Relaxed structures from a DFT study of gaseous InF; name: indium monofluoride

They can include metastable forms and fragments. An ion may have rearranged or come apart. Learned potentials proposed many of the starting structures.

The neutral form of InF (1 F and 1 In atoms, singlet), relaxed in ωB97X-D3(BJ):
2
pbc="F F F"
In 0.137 0.877 -0.455
F -0.137 -0.877 0.455

The cation of InF (1 F and 1 In atoms, charge +1, doublet), relaxed in ωB97X-D3(BJ):
2
pbc="F F F"
In 0.126 0.829 -0.453
F -0.126 -0.829 0.453

The anion of InF (1 F and 1 In atoms, charge -1, doublet), relaxed in ωB97X-D3(BJ):
2
pbc="F F F"
In 0.137 0.901 -0.493
F -0.137 -0.901 0.493
